Relaxed structures from a DFT study of these cases:
- the reaction O-H* + hexyne → O-(hexyne·H)* (hexyne = 3-hexyne) on amorphous Ta2O5 with 4.7 OH per nm²
- 3-hexyne adsorbed on amorphous Ta2O5 with 4.7 OH per nm²

They can include metastable forms and reference structures, such as a clean host or a free molecule. Learned potentials proposed many of the starting structures, and made any amorphous part.

A slab (C6H22O66Ta24), relaxed in r2SCAN+rVV10 with the first 49 atoms held:
118
Lattice="11.1278 0 0 -0.443 11.4116 0 0 0 35" pbc="T T F"
H 3.724 9.519 6
H 2.882 7.387 6.176
O 2.842 9.295 6.318
O 2.924 6.495 6.567
H 0.595 9.244 6.573
H 1.854 0.684 7.546
O 0.745 9.534 7.479
H 6.773 5.905 7.679
O 9.882 7.999 7.74
O 7.698 6.181 7.752
O 4.599 10.292 7.785
O 2.536 0.328 8.125
O 4.84 5.154 8.054
Ta 2.679 9.712 8.248
Ta 3.183 6.081 8.387
O 7.596 0.341 8.471
O 9.711 10.951 8.577
H 5.228 4.592 8.747
O 1.61 5.16 8.701
O 10.525 2.332 8.774
O 10.202 5.142 8.752
Ta 9.133 6.652 8.841
O 3.209 7.957 8.753
Ta 5.841 0.005 9.033
O 1.934 2.64 8.963
Ta 10.502 9.309 9.037
O 4.866 1.625 9.154
Ta 9.224 1.087 9.33
Ta 0.372 3.85 9.551
O 7.918 2.576 9.663
O 1.227 9.526 9.707
Ta 3.028 1.444 9.814
O 8.508 8.423 9.819
O 3.427 10.754 9.916
O -0.254 7.551 10.128
O 3.652 5.792 10.381
O 8.093 5.994 10.474
O 5.946 4.169 10.618
O 5.814 10.594 10.649
Ta 7.89 4.029 10.814
O 9.86 3.814 10.904
O 9.649 0.663 11.041
O 5.704 8.032 10.97
O 10.435 9.963 11.014
O 1.763 1.004 11.234
O 3.557 2.826 11.165
O 1.224 3.877 11.188
Ta 7.494 7.897 11.373
O 2.809 8.551 11.393
Ta 4.327 4.61 11.55
Ta 0.811 8.433 11.545
Ta 4.365 9.535 11.632
Ta 0.242 -0.001 12.206
O 1.221 6.768 12.413
O -0.05 2.036 12.543
O 7.714 9.405 12.468
O 8.011 3.523 12.59
O 3.718 11.17 12.596
Ta 1.953 2.704 12.719
O 10.199 8.104 12.719
O 0.979 9.97 12.737
O 5.383 5.485 12.897
Ta 10.046 3.593 12.968
O 2.927 4.59 12.953
O 9.975 5.433 12.986
O 7.7 6.819 13.004
O 4.854 8.971 13.338
O 1.607 0.864 13.712
O 3.548 2.284 13.73
O 9.721 11.111 13.694
O 0.795 3.918 13.839
Ta 1.759 5.836 14.006
Ta 9.665 7.011 14.083
Ta 3.44 0.381 14.18
O 3.109 7.12 14.21
Ta 8.236 10.134 14.155
Ta 6.515 5.916 14.323
O 6.788 11.315 14.254
O 9.409 3.146 14.743
O 0.162 6.666 14.921
O 8.681 8.469 14.994
O 2.956 10.019 15.021
Ta 4.051 8.493 15.136
O 8.358 5.662 15.162
O 6.323 4.248 15.274
O 5.704 7.201 15.286
O 4.949 0.768 15.401
H 0.46 10.463 15.416
O 2.317 5.284 15.83
Ta 8.056 3.746 15.887
Ta 6.602 0.319 16.082
O 5.495 9.653 16.099
O 8.058 10.722 16.195
O 7.427 2.014 16.334
H 1.757 4.681 16.326
H 10.949 0.007 16.402
H 3.643 3.203 16.397
H 6.167 9.051 16.44
C 0.357 10.927 16.399
C 1.812 0.549 16.568
C 2.604 1.433 16.818
H 3.002 6.861 16.752
O 3.374 7.764 16.766
H 8.426 10.22 16.926
C 3.455 2.535 17.243
H -0.346 9.094 17.299
H 1.394 9.332 17.44
C 0.431 9.842 17.476
H 4.428 2.144 17.551
O 8.656 4.256 17.606
H 8.925 5.141 17.862
O 6.306 0.097 17.968
H 1.813 3.639 18.168
C 2.824 3.305 18.408
H 5.389 10.784 18.379
H 0.295 10.264 18.473
H 3.429 4.181 18.648
H 2.753 2.675 19.295

A slab (C6H22O66Ta24), relaxed in r2SCAN+rVV10 with the first 49 atoms held:
118
Lattice="11.1278 0 0 -0.443 11.4116 0 0 0 35" pbc="T T F"
H 3.724 9.519 6
H 2.882 7.387 6.176
O 2.842 9.295 6.318
O 2.924 6.495 6.567
H 0.595 9.244 6.573
H 1.854 0.684 7.546
O 0.745 9.534 7.479
H 6.773 5.905 7.679
O 9.882 7.999 7.74
O 7.698 6.181 7.752
O 4.599 10.292 7.785
O 2.536 0.328 8.125
O 4.84 5.154 8.054
Ta 2.679 9.712 8.248
Ta 3.183 6.081 8.387
O 7.596 0.341 8.471
O 9.711 10.951 8.577
H 5.228 4.592 8.747
O 1.61 5.16 8.701
O 10.525 2.332 8.774
O 10.202 5.142 8.752
Ta 9.133 6.652 8.841
O 3.209 7.957 8.753
Ta 5.841 0.005 9.033
O 1.934 2.64 8.963
Ta 10.502 9.309 9.037
O 4.866 1.625 9.154
Ta 9.224 1.087 9.33
Ta 0.372 3.85 9.551
O 7.918 2.576 9.663
O 1.227 9.526 9.707
Ta 3.028 1.444 9.814
O 8.508 8.423 9.819
O 3.427 10.754 9.916
O -0.254 7.551 10.128
O 3.652 5.792 10.381
O 8.093 5.994 10.474
O 5.946 4.169 10.618
O 5.814 10.594 10.649
Ta 7.89 4.029 10.814
O 9.86 3.814 10.904
O 9.649 0.663 11.041
O 5.704 8.032 10.97
O 10.435 9.963 11.014
O 1.763 1.004 11.234
O 3.557 2.826 11.165
O 1.224 3.877 11.188
Ta 7.494 7.897 11.373
O 2.809 8.551 11.393
Ta 0.809 8.426 11.546
Ta 4.329 4.611 11.554
Ta 4.376 9.513 11.611
Ta -0.208 11.403 12.216
O 1.218 6.763 12.402
O 7.706 9.413 12.461
O 3.758 11.205 12.514
O -0.042 2.031 12.561
O 8.014 3.512 12.586
Ta 1.954 2.713 12.716
O 10.194 8.104 12.706
O 0.992 9.983 12.726
O 5.38 5.478 12.91
Ta 10.048 3.604 12.96
O 2.919 4.59 12.95
O 9.968 5.44 12.979
O 7.687 6.827 13
O 4.824 9.005 13.341
O 3.564 2.277 13.687
O 9.704 11.117 13.699
O 1.618 0.87 13.769
O 0.791 3.92 13.844
Ta 1.758 5.841 14.015
Ta 3.466 0.364 14.085
Ta 9.652 7.023 14.078
O 3.093 7.144 14.192
Ta 8.199 10.155 14.155
O 6.701 11.29 14.243
Ta 6.487 5.953 14.346
O 9.397 3.182 14.742
O 0.156 6.677 14.901
O 8.659 8.49 14.97
O 2.889 10.053 15.009
O 8.349 5.687 15.137
Ta 4 8.526 15.141
O 5.676 7.269 15.271
O 6.296 4.344 15.37
O 4.819 0.779 15.46
H 0.339 2.097 15.721
O 2.32 5.296 15.821
Ta 8.059 3.788 15.892
Ta 6.53 0.355 16.061
O 5.408 9.69 16.14
O 7.367 2.035 16.2
O 8.004 10.752 16.176
H 1.804 4.675 16.355
H 1.413 0.007 16.516
H 6.088 9.093 16.475
H 2.979 6.843 16.704
O 3.321 7.76 16.746
H 2.487 1.391 16.831
C 0.37 1.881 16.792
H 8.371 10.269 16.919
H 10.542 1.397 17.023
C 1.531 0.927 17.09
H 0.379 6.771 17.301
C 0.474 3.132 17.532
O 8.671 4.186 17.613
H 9.605 4.038 17.869
O 6.356 0.163 17.962
H 1.573 0.67 18.149
C 0.62 4.151 18.171
C 0.08 6.59 18.333
H 10.131 6.419 18.354
H 5.489 10.841 18.411
C 0.836 5.388 18.912
H 1.911 5.6 18.914
H 0.303 7.481 18.92
H 0.553 5.23 19.957

A slab (C6H22O66Ta24), relaxed in r2SCAN+rVV10 with the first 49 atoms held:
118
Lattice="11.1278 0 0 -0.443 11.4116 0 0 0 35" pbc="T T F"
H 3.724 9.519 6
H 2.882 7.387 6.176
O 2.842 9.295 6.318
O 2.924 6.495 6.567
H 0.595 9.244 6.573
H 1.854 0.684 7.546
O 0.745 9.534 7.479
H 6.773 5.905 7.679
O 9.882 7.999 7.74
O 7.698 6.181 7.752
O 4.599 10.292 7.785
O 2.536 0.328 8.125
O 4.84 5.154 8.054
Ta 2.679 9.712 8.248
Ta 3.183 6.081 8.387
O 7.596 0.341 8.471
O 9.711 10.951 8.577
H 5.228 4.592 8.747
O 1.61 5.16 8.701
O 10.525 2.332 8.774
O 10.202 5.142 8.752
Ta 9.133 6.652 8.841
O 3.209 7.957 8.753
Ta 5.841 0.005 9.033
O 1.934 2.64 8.963
Ta 10.502 9.309 9.037
O 4.866 1.625 9.154
Ta 9.224 1.087 9.33
Ta 0.372 3.85 9.551
O 7.918 2.576 9.663
O 1.227 9.526 9.707
Ta 3.028 1.444 9.814
O 8.508 8.423 9.819
O 3.427 10.754 9.916
O -0.254 7.551 10.128
O 3.652 5.792 10.381
O 8.093 5.994 10.474
O 5.946 4.169 10.618
O 5.814 10.594 10.649
Ta 7.89 4.029 10.814
O 9.86 3.814 10.904
O 9.649 0.663 11.041
O 5.704 8.032 10.97
O 10.435 9.963 11.014
O 1.763 1.004 11.234
O 3.557 2.826 11.165
O 1.224 3.877 11.188
Ta 7.494 7.897 11.373
O 2.809 8.551 11.393
Ta 4.321 4.605 11.541
Ta 0.827 8.485 11.508
Ta 4.387 9.488 11.604
O 1.327 6.759 12.295
Ta -0.256 11.393 12.259
O -0.063 2.008 12.531
O 7.688 9.384 12.504
O 3.813 11.14 12.548
O 8.076 3.726 12.641
Ta 2.014 2.592 12.672
O 10.259 8.014 12.732
O 0.998 9.965 12.723
O 5.395 5.515 12.851
Ta 10.132 3.584 12.962
O 2.926 4.617 12.98
O 7.739 6.808 13.025
O 10.526 5.433 13.313
O 4.763 8.85 13.345
O 3.582 2.212 13.688
O 9.621 11.096 13.677
O 1.586 0.822 13.766
Ta 1.517 5.712 13.78
O 0.9 3.706 13.896
Ta 3.428 0.275 14.086
Ta 9.505 7.042 14.063
Ta 8.109 10.173 14.202
Ta 6.485 5.855 14.319
O 6.652 11.383 14.262
O 2.764 6.985 14.576
O 9.439 3.066 14.696
O 2.838 9.937 14.927
O 8.721 8.541 15.025
O 8.363 5.586 15.123
Ta 3.921 8.385 15.087
O 6.288 4.192 15.225
O 0.101 6.79 15.21
O 5.556 7.067 15.267
O 4.703 0.711 15.523
Ta 8.04 3.657 15.814
H 0.008 9.388 15.933
H 1.355 4.037 15.965
O 1.706 4.942 15.953
O 5.443 9.62 15.973
Ta 6.429 0.281 16.079
O 7.944 10.774 16.219
O 7.318 1.973 16.265
C 0.349 6.727 16.553
H 5.772 9.112 16.722
H 8.252 10.2 16.923
C 1.147 5.734 16.98
O 3.575 8.103 16.996
C 0.174 9.191 16.993
H 2.921 7.416 17.171
H 9.746 7.706 17.235
H 1.24 9.313 17.189
C -0.297 7.785 17.379
O 8.645 4.116 17.561
H -0.371 9.944 17.566
H 3.46 4.519 17.883
O 6.25 -0.001 17.988
H 8.532 3.51 18.299
C 1.472 5.267 18.356
H -0.101 7.593 18.434
H 5.199 10.785 18.389
H 0.991 4.287 18.492
C 2.969 5.126 18.645
H 3.468 6.095 18.671
H 0.999 5.932 19.079
H 3.12 4.643 19.611

A slab (C6H22O66Ta24), relaxed in r2SCAN+rVV10 with the first 49 atoms held:
118
Lattice="11.1278 0 0 -0.443 11.4116 0 0 0 35" pbc="T T F"
H 3.724 9.519 6
H 2.882 7.387 6.176
O 2.842 9.295 6.318
O 2.924 6.495 6.567
H 0.595 9.244 6.573
H 1.854 0.684 7.546
O 0.745 9.534 7.479
H 6.773 5.905 7.679
O 9.882 7.999 7.74
O 7.698 6.181 7.752
O 4.599 10.292 7.785
O 2.536 0.328 8.125
O 4.84 5.154 8.054
Ta 2.679 9.712 8.248
Ta 3.183 6.081 8.387
O 7.596 0.341 8.471
O 9.711 10.951 8.577
H 5.228 4.592 8.747
O 1.61 5.16 8.701
O 10.525 2.332 8.774
O 10.202 5.142 8.752
Ta 9.133 6.652 8.841
O 3.209 7.957 8.753
Ta 5.841 0.005 9.033
O 1.934 2.64 8.963
Ta 10.502 9.309 9.037
O 4.866 1.625 9.154
Ta 9.224 1.087 9.33
Ta 0.372 3.85 9.551
O 7.918 2.576 9.663
O 1.227 9.526 9.707
Ta 3.028 1.444 9.814
O 8.508 8.423 9.819
O 3.427 10.754 9.916
O -0.254 7.551 10.128
O 3.652 5.792 10.381
O 8.093 5.994 10.474
O 5.946 4.169 10.618
O 5.814 10.594 10.649
Ta 7.89 4.029 10.814
O 9.86 3.814 10.904
O 9.649 0.663 11.041
O 5.704 8.032 10.97
O 10.435 9.963 11.014
O 1.763 1.004 11.234
O 3.557 2.826 11.165
O 1.224 3.877 11.188
Ta 7.494 7.897 11.373
O 2.809 8.551 11.393
Ta 0.809 8.426 11.548
Ta 4.327 4.61 11.552
Ta 4.374 9.522 11.607
Ta -0.209 11.406 12.215
O 1.225 6.761 12.406
O 7.714 9.402 12.468
O 3.751 11.206 12.507
O -0.051 2.034 12.553
O 8.009 3.515 12.589
Ta 1.946 2.715 12.716
O 10.216 8.101 12.726
O 0.997 9.989 12.718
O 2.917 4.597 12.947
O 5.379 5.49 12.898
Ta 10.041 3.596 12.971
O 9.976 5.434 12.973
O 7.701 6.822 12.996
O 4.846 9.035 13.349
O 3.55 2.279 13.681
O 9.705 11.111 13.699
O 1.6 0.875 13.765
O 0.789 3.917 13.852
Ta 1.759 5.836 14.017
Ta 3.448 0.358 14.08
Ta 9.661 7.004 14.084
O 3.064 7.179 14.204
Ta 8.216 10.134 14.168
O 6.694 11.259 14.231
Ta 6.491 5.955 14.333
O 9.388 3.164 14.749
O 0.156 6.637 14.928
O 8.682 8.473 14.976
O 2.868 10.047 14.978
O 8.347 5.667 15.134
Ta 4.016 8.535 15.123
O 5.678 7.279 15.234
O 6.275 4.335 15.346
O 4.81 0.786 15.432
O 2.401 5.289 15.796
Ta 8.021 3.767 15.878
Ta 6.512 0.316 16.027
H 0.117 1.904 15.955
O 7.333 2.013 16.189
O 5.329 9.746 16.228
O 8.02 10.742 16.161
H 1.899 4.652 16.325
H 2.59 2.044 16.366
H 1.976 0.381 16.617
H 3.075 6.86 16.728
O 3.392 7.784 16.764
H 8.279 10.166 16.884
C 1.952 1.41 16.987
C 0.51 1.93 16.976
H 5.507 9.394 17.108
C 0.427 3.29 17.493
H 0.541 6.457 17.497
H 10.997 1.274 17.573
O 8.555 4.16 17.631
H 9.501 4.071 17.87
C 0.42 4.426 17.914
O 6.441 0.094 17.961
H 2.373 1.411 17.993
C 0.488 5.807 18.376
H 6.86 0.741 18.534
H 2.619 5.778 18.785
H 10.689 6.065 18.899
C 1.693 6.054 19.29
H 1.753 7.11 19.553
H 1.615 5.464 20.203

A slab (C6H22O66Ta24), relaxed in r2SCAN+rVV10 with the first 49 atoms held:
118
Lattice="11.1278 0 0 -0.443 11.4116 0 0 0 35" pbc="T T F"
H 3.724 9.519 6
H 2.882 7.387 6.176
O 2.842 9.295 6.318
O 2.924 6.495 6.567
H 0.595 9.244 6.573
H 1.854 0.684 7.546
O 0.745 9.534 7.479
H 6.773 5.905 7.679
O 9.882 7.999 7.74
O 7.698 6.181 7.752
O 4.599 10.292 7.785
O 2.536 0.328 8.125
O 4.84 5.154 8.054
Ta 2.679 9.712 8.248
Ta 3.183 6.081 8.387
O 7.596 0.341 8.471
O 9.711 10.951 8.577
H 5.228 4.592 8.747
O 1.61 5.16 8.701
O 10.525 2.332 8.774
O 10.202 5.142 8.752
Ta 9.133 6.652 8.841
O 3.209 7.957 8.753
Ta 5.841 0.005 9.033
O 1.934 2.64 8.963
Ta 10.502 9.309 9.037
O 4.866 1.625 9.154
Ta 9.224 1.087 9.33
Ta 0.372 3.85 9.551
O 7.918 2.576 9.663
O 1.227 9.526 9.707
Ta 3.028 1.444 9.814
O 8.508 8.423 9.819
O 3.427 10.754 9.916
O -0.254 7.551 10.128
O 3.652 5.792 10.381
O 8.093 5.994 10.474
O 5.946 4.169 10.618
O 5.814 10.594 10.649
Ta 7.89 4.029 10.814
O 9.86 3.814 10.904
O 9.649 0.663 11.041
O 5.704 8.032 10.97
O 10.435 9.963 11.014
O 1.763 1.004 11.234
O 3.557 2.826 11.165
O 1.224 3.877 11.188
Ta 7.494 7.897 11.373
O 2.809 8.551 11.393
Ta 4.322 4.607 11.542
Ta 0.826 8.484 11.508
Ta 4.387 9.486 11.606
O 1.329 6.752 12.281
Ta -0.256 11.392 12.259
O -0.061 2.008 12.533
O 7.69 9.386 12.501
O 3.811 11.138 12.55
O 8.075 3.722 12.64
Ta 2.014 2.593 12.674
O 10.263 8.014 12.733
O 1 9.966 12.722
O 5.394 5.524 12.845
Ta 10.131 3.582 12.964
O 2.927 4.614 12.98
O 7.737 6.808 13.021
O 10.527 5.431 13.303
O 4.762 8.851 13.348
O 3.583 2.208 13.684
O 9.622 11.096 13.677
O 1.587 0.823 13.768
Ta 1.514 5.712 13.773
O 0.901 3.708 13.901
Ta 3.427 0.272 14.089
Ta 9.505 7.037 14.06
Ta 8.109 10.17 14.201
Ta 6.485 5.86 14.316
O 6.644 11.372 14.262
O 2.754 6.997 14.563
O 9.437 3.067 14.698
O 2.836 9.937 14.934
O 8.722 8.541 15.021
O 8.36 5.584 15.121
Ta 3.919 8.384 15.09
O 6.284 4.187 15.206
O 0.095 6.766 15.208
O 5.555 7.068 15.266
O 4.698 0.71 15.525
Ta 8.03 3.655 15.809
H 0.025 9.388 15.919
H 1.401 4.062 15.984
O 1.757 4.963 15.952
O 5.432 9.622 15.987
Ta 6.425 0.276 16.078
O 7.941 10.773 16.217
O 7.313 1.97 16.255
C 0.368 6.732 16.546
H 5.745 9.117 16.745
H 8.249 10.2 16.922
C 1.206 5.774 16.971
O 3.588 8.081 16.999
C 0.177 9.195 16.982
H 2.948 7.387 17.192
H 9.755 7.701 17.21
H 1.24 9.323 17.193
C -0.291 7.787 17.365
H -0.381 9.947 17.545
O 8.609 4.111 17.567
O 6.253 0.009 17.991
H 1.557 3.24 18.108
H 8.469 3.498 18.295
C 1.637 5.41 18.347
H 2.732 5.435 18.402
H -0.107 7.597 18.423
H 5.208 10.797 18.403
H 0.056 3.967 18.705
C 1.145 4.017 18.757
H 1.265 6.156 19.049
H 1.46 3.783 19.774

A slab (C6H22O66Ta24), relaxed in r2SCAN+rVV10 with the first 49 atoms held:
118
Lattice="11.1278 0 0 -0.443 11.4116 0 0 0 35" pbc="T T F"
H 3.724 9.519 6
H 2.882 7.387 6.176
O 2.842 9.295 6.318
O 2.924 6.495 6.567
H 0.595 9.244 6.573
H 1.854 0.684 7.546
O 0.745 9.534 7.479
H 6.773 5.905 7.679
O 9.882 7.999 7.74
O 7.698 6.181 7.752
O 4.599 10.292 7.785
O 2.536 0.328 8.125
O 4.84 5.154 8.054
Ta 2.679 9.712 8.248
Ta 3.183 6.081 8.387
O 7.596 0.341 8.471
O 9.711 10.951 8.577
H 5.228 4.592 8.747
O 1.61 5.16 8.701
O 10.525 2.332 8.774
O 10.202 5.142 8.752
Ta 9.133 6.652 8.841
O 3.209 7.957 8.753
Ta 5.841 0.005 9.033
O 1.934 2.64 8.963
Ta 10.502 9.309 9.037
O 4.866 1.625 9.154
Ta 9.224 1.087 9.33
Ta 0.372 3.85 9.551
O 7.918 2.576 9.663
O 1.227 9.526 9.707
Ta 3.028 1.444 9.814
O 8.508 8.423 9.819
O 3.427 10.754 9.916
O -0.254 7.551 10.128
O 3.652 5.792 10.381
O 8.093 5.994 10.474
O 5.946 4.169 10.618
O 5.814 10.594 10.649
Ta 7.89 4.029 10.814
O 9.86 3.814 10.904
O 9.649 0.663 11.041
O 5.704 8.032 10.97
O 10.435 9.963 11.014
O 1.763 1.004 11.234
O 3.557 2.826 11.165
O 1.224 3.877 11.188
Ta 7.494 7.897 11.373
O 2.809 8.551 11.393
Ta 0.81 8.429 11.547
Ta 4.328 4.61 11.551
Ta 4.375 9.522 11.607
Ta -0.214 11.408 12.216
O 1.223 6.762 12.405
O 7.714 9.401 12.469
O 3.746 11.203 12.503
O -0.052 2.034 12.551
O 8.009 3.516 12.589
Ta 1.947 2.714 12.715
O 10.22 8.103 12.729
O 0.998 9.993 12.717
O 5.38 5.498 12.892
Ta 10.042 3.597 12.972
O 2.921 4.591 12.95
O 9.975 5.435 12.971
O 7.706 6.821 12.995
O 4.852 9.038 13.347
O 3.55 2.269 13.675
O 9.698 11.109 13.697
O 1.593 0.876 13.772
O 0.789 3.919 13.85
Ta 1.761 5.837 14.012
Ta 3.438 0.349 14.076
Ta 9.664 7.004 14.082
O 3.078 7.175 14.179
Ta 8.209 10.132 14.171
O 6.683 11.251 14.23
Ta 6.493 5.957 14.329
O 9.39 3.165 14.749
O 0.158 6.634 14.927
O 8.682 8.471 14.976
O 2.86 10.038 14.978
O 8.346 5.664 15.138
Ta 4.011 8.529 15.115
O 5.682 7.282 15.23
O 6.266 4.332 15.33
O 4.787 0.777 15.439
O 2.404 5.313 15.797
Ta 8.007 3.756 15.869
Ta 6.494 0.307 16.024
O 7.315 2.006 16.167
H 0.042 2.168 16.185
O 5.315 9.741 16.232
O 8.004 10.735 16.163
H 2.53 2.439 16.319
H 1.841 4.794 16.389
H 2.033 0.782 16.744
H 3.109 6.82 16.691
O 3.396 7.756 16.748
H 8.265 10.16 16.886
C 1.993 1.83 17.049
H 5.505 9.376 17.104
C 0.528 2.274 17.16
H 9.592 6.782 17.423
C 0.403 3.656 17.611
O 8.511 4.13 17.632
H 0.973 6.759 17.588
H -0.009 1.618 17.852
H 9.454 4.204 17.885
O 6.433 0.105 17.96
H 2.511 1.92 18.005
C 0.359 4.815 17.965
C 0.364 6.228 18.326
C 10.101 6.867 18.383
H 6.866 0.749 18.525
H 10.2 7.926 18.628
H 9.474 6.396 19.141
H 0.869 6.345 19.29

A slab (H12O66Ta24), relaxed in r2SCAN+rVV10 with the first 49 atoms held:
102
Lattice="11.1278 0 0 -0.443 11.4116 0 0 0 35" pbc="T T F"
H 3.724 9.519 6
H 2.882 7.387 6.176
O 2.842 9.295 6.318
O 2.924 6.495 6.567
H 0.595 9.244 6.573
H 1.854 0.684 7.546
O 0.745 9.534 7.479
H 6.773 5.905 7.679
O 9.882 7.999 7.74
O 7.698 6.181 7.752
O 4.599 10.292 7.785
O 2.536 0.328 8.125
O 4.84 5.154 8.054
Ta 2.679 9.712 8.248
Ta 3.183 6.081 8.387
O 7.596 0.341 8.471
O 9.711 10.951 8.577
H 5.228 4.592 8.747
O 1.61 5.16 8.701
O 10.525 2.332 8.774
O 10.202 5.142 8.752
Ta 9.133 6.652 8.841
O 3.209 7.957 8.753
Ta 5.841 0.005 9.033
O 1.934 2.64 8.963
Ta 10.502 9.309 9.037
O 4.866 1.625 9.154
Ta 9.224 1.087 9.33
Ta 0.372 3.85 9.551
O 7.918 2.576 9.663
O 1.227 9.526 9.707
Ta 3.028 1.444 9.814
O 8.508 8.423 9.819
O 3.427 10.754 9.916
O -0.254 7.551 10.128
O 3.652 5.792 10.381
O 8.093 5.994 10.474
O 5.946 4.169 10.618
O 5.814 10.594 10.649
Ta 7.89 4.029 10.814
O 9.86 3.814 10.904
O 9.649 0.663 11.041
O 5.704 8.032 10.97
O 10.435 9.963 11.014
O 1.763 1.004 11.234
O 3.557 2.826 11.165
O 1.224 3.877 11.188
Ta 7.494 7.897 11.373
O 2.809 8.551 11.393
Ta 0.819 8.412 11.546
Ta 4.325 4.612 11.551
Ta 4.375 9.522 11.608
Ta -0.199 11.398 12.212
O 1.229 6.726 12.37
O 7.719 9.408 12.462
O 3.764 11.227 12.503
O -0.049 2.026 12.56
O 8.002 3.508 12.585
Ta 1.94 2.724 12.714
O 10.238 8.097 12.749
O 1.005 9.981 12.715
O 2.917 4.61 12.944
O 5.373 5.519 12.889
Ta 10.037 3.59 12.977
O 9.938 5.436 13.001
O 7.702 6.837 13.008
O 4.826 9.031 13.343
O 3.553 2.317 13.716
O 9.717 11.103 13.697
O 1.631 0.877 13.757
O 0.775 3.933 13.811
Ta 1.742 5.849 14.022
Ta 3.48 0.395 14.075
Ta 9.663 7.011 14.1
O 2.968 7.284 14.195
Ta 8.21 10.156 14.158
O 6.724 11.313 14.239
Ta 6.478 5.974 14.327
O 9.395 3.182 14.752
O 0.169 6.621 14.942
O 8.66 8.483 14.97
O 2.89 10.117 15.036
Ta 3.973 8.567 15.134
O 8.324 5.697 15.17
O 5.623 7.262 15.247
O 6.269 4.319 15.286
O 4.845 0.812 15.451
O 2.498 5.168 15.695
H 3.101 4.426 15.797
Ta 8.018 3.797 15.872
Ta 6.54 0.355 16.056
O 5.423 9.719 16.127
O 7.37 2.055 16.233
O 8.013 10.758 16.17
H 6.074 9.114 16.501
H 3.054 6.907 16.818
O 3.374 7.822 16.783
H 8.408 10.304 16.918
O 8.534 4.249 17.628
O 6.377 0.185 17.964
H 8.546 3.666 18.39
H 5.504 10.876 18.428

A slab (C6H22O66Ta24), relaxed in r2SCAN+rVV10 with the first 49 atoms held:
118
Lattice="11.1278 0 0 -0.443 11.4116 0 0 0 35" pbc="T T F"
H 3.724 9.519 6
H 2.882 7.387 6.176
O 2.842 9.295 6.318
O 2.924 6.495 6.567
H 0.595 9.244 6.573
H 1.854 0.684 7.546
O 0.745 9.534 7.479
H 6.773 5.905 7.679
O 9.882 7.999 7.74
O 7.698 6.181 7.752
O 4.599 10.292 7.785
O 2.536 0.328 8.125
O 4.84 5.154 8.054
Ta 2.679 9.712 8.248
Ta 3.183 6.081 8.387
O 7.596 0.341 8.471
O 9.711 10.951 8.577
H 5.228 4.592 8.747
O 1.61 5.16 8.701
O 10.525 2.332 8.774
O 10.202 5.142 8.752
Ta 9.133 6.652 8.841
O 3.209 7.957 8.753
Ta 5.841 0.005 9.033
O 1.934 2.64 8.963
Ta 10.502 9.309 9.037
O 4.866 1.625 9.154
Ta 9.224 1.087 9.33
Ta 0.372 3.85 9.551
O 7.918 2.576 9.663
O 1.227 9.526 9.707
Ta 3.028 1.444 9.814
O 8.508 8.423 9.819
O 3.427 10.754 9.916
O -0.254 7.551 10.128
O 3.652 5.792 10.381
O 8.093 5.994 10.474
O 5.946 4.169 10.618
O 5.814 10.594 10.649
Ta 7.89 4.029 10.814
O 9.86 3.814 10.904
O 9.649 0.663 11.041
O 5.704 8.032 10.97
O 10.435 9.963 11.014
O 1.763 1.004 11.234
O 3.557 2.826 11.165
O 1.224 3.877 11.188
Ta 7.494 7.897 11.373
O 2.809 8.551 11.393
Ta 0.807 8.429 11.544
Ta 4.329 4.61 11.555
Ta 4.376 9.512 11.612
Ta -0.208 11.403 12.218
O 1.219 6.768 12.411
O 7.697 9.412 12.465
O 3.762 11.2 12.52
O -0.038 2.028 12.557
O 8.012 3.513 12.582
Ta 1.955 2.71 12.719
O 10.184 8.1 12.693
O 0.989 9.979 12.729
O 5.382 5.468 12.916
Ta 10.053 3.601 12.952
O 2.92 4.59 12.958
O 9.966 5.437 12.986
O 7.683 6.824 13.001
O 4.819 8.992 13.341
O 3.569 2.276 13.684
O 9.698 11.114 13.693
O 1.623 0.866 13.767
O 0.789 3.921 13.839
Ta 1.754 5.843 14.015
Ta 3.47 0.364 14.091
Ta 9.648 7.028 14.075
O 3.109 7.115 14.215
Ta 8.192 10.16 14.156
Ta 6.494 5.943 14.349
O 6.7 11.305 14.25
O 9.382 3.151 14.72
O 0.153 6.696 14.892
O 8.654 8.494 14.968
O 2.901 10.051 15.01
O 8.359 5.682 15.144
Ta 4.009 8.521 15.148
O 5.682 7.256 15.279
O 6.315 4.328 15.369
O 4.822 0.783 15.468
Ta 8.08 3.776 15.887
O 2.232 5.305 15.862
Ta 6.531 0.36 16.073
O 5.422 9.685 16.131
O 7.372 2.039 16.248
H 1.957 2.618 16.194
O 8 10.757 16.177
H 1.608 4.774 16.369
H 6.108 9.091 16.459
H 2.945 6.875 16.746
H 1.39 1.065 16.809
O 3.321 7.778 16.755
H 8.391 10.297 16.924
C 1.881 2 17.092
H 10.331 2.229 17.17
H 2.893 1.771 17.428
H 0.027 6.605 17.365
O 8.778 4.193 17.586
H 9.434 6.754 17.722
C 10.808 3.005 17.768
O 6.334 0.146 17.969
C 10.078 4.086 18.067
C 1.087 2.711 18.192
C 10.417 6.585 18.168
H 5.468 10.816 18.404
H 1.607 3.625 18.492
H 10.63 7.411 18.848
C 10.448 5.253 18.919
H 1.072 2.067 19.08
H 0.307 5.082 19.351
H 9.739 5.286 19.754
